Relaxed surfaces of Th3Ga2 (P4/mbm)

Miller indices refer to the conventional cell with roughly a = 8.0 Å, c = 4.2 Å. A slab's termination, or an adsorbate's site, needn't be the most stable one. Unless it was free, the lattice is the bulk crystal's, which may come from another functional.

A (201) slab (16 Ga and 24 Th atoms, net moment 0.3 μB), relaxed in r2SCAN:
40
Lattice="7.9704 0 0 0 11.7027 0 0 0 25.7325" pbc="T T F"
Ga 6.917 1.029 7.93
Ga 5.038 6.881 7.93
Th 5.527 3.827 8.211
Th 6.429 9.678 8.211
Th 3.976 0.55 8.675
Th 0.009 6.401 8.675
Th 1.259 2.913 9.004
Th 2.727 8.765 9.004
Ga 3.042 5.588 9.078
Ga 0.943 11.439 9.078
Ga 7.026 4.21 10.763
Ga 4.93 10.061 10.763
Th 6.615 0.978 11.051
Th 5.341 6.829 11.051
Th 3.946 3.258 11.178
Th 0.039 9.11 11.178
Th 2.503 0.202 11.824
Th 1.482 6.053 11.824
Ga 0.93 2.935 12.104
Ga 3.056 8.786 12.104
Ga 4.915 1.471 13.628
Ga 7.041 7.322 13.628
Th 6.488 4.204 13.909
Th 5.467 10.055 13.909
Th 7.931 1.147 14.555
Th 4.025 6.999 14.555
Th 2.629 3.428 14.681
Th 1.356 9.279 14.681
Ga 3.04 0.196 14.969
Ga 0.945 6.047 14.969
Th 5.244 1.493 16.729
Ga 4.928 4.67 16.654
Th 6.712 7.344 16.729
Ga 7.027 10.521 16.654
Th 7.961 3.856 17.057
Th 3.994 9.707 17.057
Th 1.542 0.579 17.521
Th 2.444 6.43 17.521
Ga 2.932 3.377 17.803
Ga 1.053 9.228 17.803

A (211) slab (32 Ga and 48 Th atoms, net moment 1.2 μB), relaxed in r2SCAN:
80
Lattice="11.7027 0 0 -5.4284 16.9755 0 0 0 26.5806" pbc="T T F"
Th 11.668 0.093 8.109
Ga -0.223 16.255 8.831
Ga 3.718 3.676 8.868
Th -0.15 7.334 8.923
Ga 8.425 7.677 8.862
Ga 6.836 12.16 8.947
Th 2.894 15.937 8.892
Th 8.962 4.755 9.054
Th 5.625 6.155 9.192
Th -2.977 14.665 9.238
Th 3.756 11.722 9.428
Th 0.58 13.309 9.377
Ga 5.563 14.395 9.406
Ga 9.555 1.726 9.524
Th 0.621 3.382 9.457
Ga 2.512 5.843 9.535
Ga 0.97 10.186 9.503
Th -2.126 10.662 9.644
Th 6.373 2.231 9.753
Th 2.897 0.945 9.977
Th 6.511 9.578 10.561
Th 3.003 8.381 11.268
Ga 6.973 4.649 11.525
Ga -0.222 8.841 11.508
Th 6.002 16.75 11.493
Ga 8.282 0.374 11.568
Ga -1.676 13.087 11.584
Th 3.258 14.144 11.751
Th 8.875 7.159 11.875
Th 0.165 15.761 11.875
Th 3.835 4.138 12
Th 6.817 12.844 12.027
Th 0.613 5.807 12.129
Ga 5.619 6.882 12.171
Ga -2.958 15.416 12.209
Ga 1.082 2.608 12.336
Ga 4.194 11.124 12.323
Th 9.636 3.208 12.403
Th 0.987 11.622 12.433
Th -2.549 10.362 13.077
Th 6.531 2.139 13.504
Th 2.996 0.879 14.147
Th 6.049 9.293 14.178
Ga 2.901 9.893 14.245
Ga -0.211 1.376 14.258
Ga -1.636 5.619 14.41
Ga 1.512 14.06 14.372
Th 3.37 6.693 14.452
Th 0.148 8.362 14.58
Th 3.44 16.632 14.553
Th 6.81 5.341 14.705
Th -1.611 13.715 14.706
Th -4.703 15.332 14.829
Ga 7.404 12.127 15.012
Ga 0.231 16.389 14.997
Ga 4.205 3.66 15.072
Ga 8.712 7.852 15.055
Th 4.255 12.726 15.088
Th 0.98 4.119 15.312
Th 9.175 2.922 16.02
Th 1.086 11.556 16.604
Th -2.39 10.269 16.828
Th 6.109 1.838 16.936
Ga 1.471 6.657 17.045
Ga 3.013 2.315 17.077
Th 3.362 9.119 17.124
Ga 6.131 10.774 17.057
Th 0.227 0.779 17.152
Ga 4.694 15.081 17.175
Th -2.026 16.167 17.204
Th 1.532 14.811 17.343
Th -1.642 6.345 17.389
Th 6.723 7.745 17.526
Ga 8.849 0.341 17.634
Ga 7.261 4.824 17.719
Th 4.133 5.166 17.657
Ga 0.265 8.824 17.713
Ga -1.223 13.221 17.749
Th 7.363 13.539 17.689
Th 4.018 12.408 18.471

A (110) slab (8 Ga and 12 Th atoms, net moment 3.2 μB), relaxed in r2SCAN with the first 9 atoms held:
20
Lattice="4.2844 0 0 0 11.2718 0 0 0 26.2058" pbc="T T F"
Ga 0 1.506 11.448
Ga 0 4.13 11.448
Th 2.142 6.456 11.448
Th 2.142 10.452 11.448
Ga 0 8.454 12.76
Th 2.142 2.818 13.446
Th 0 0 14.266
Th 0 5.636 14.266
Th 2.142 8.454 15.086
Th 2.142 8.454 8.094
Th 0 5.656 8.692
Th 0 11.252 8.692
Th 2.142 2.818 9.56
Ga 0 8.454 10.183
Ga 0 2.818 15.693
Ga 0 7.119 16.902
Ga 0 9.789 16.902
Th 2.142 0.912 17.091
Th 2.142 4.724 17.091
Ga 0 2.818 18.325

A (100) slab (16 Ga and 24 Th atoms, net moment 0.5 μB), relaxed in r2SCAN:
40
Lattice="4.2844 0 0 0 15.9408 0 0 0 31.5608" pbc="T T F"
Th 0 15.74 8.176
Ga 0 12.82 8.936
Ga 0 4.614 8.982
Th 2.142 2.403 9.263
Th 2.142 10.584 9.378
Th 2.142 6.58 10.312
Th 2.142 14.556 10.543
Ga 0 8.868 10.725
Ga 0 0.923 10.96
Th 0 3.986 11.844
Th 0 11.962 11.833
Ga 0 7.065 12.628
Ga 0 15.043 12.863
Th 2.142 9.437 13.066
Th 2.142 1.438 13.296
Th 2.142 5.375 14.283
Th 2.142 13.382 14.43
Ga 0 11.031 14.839
Ga 0 3.006 14.938
Th 0 8.01 15.624
Th 0 15.901 15.937
Ga 0 4.964 16.623
Ga 0 12.88 16.721
Th 2.142 10.529 17.131
Th 2.142 2.596 17.277
Th 2.142 6.533 18.265
Th 2.142 14.474 18.495
Ga 0 8.868 18.698
Ga 0 0.905 18.933
Th 0 3.984 19.717
Th 0 11.949 19.728
Ga 0 7.047 20.601
Ga 0 15.044 20.836
Th 2.142 9.356 21.018
Th 2.142 1.391 21.249
Th 2.142 13.327 22.182
Th 2.142 5.567 22.298
Ga 0 3.356 22.579
Ga 0 11.091 22.624
Th 0 8.171 23.385
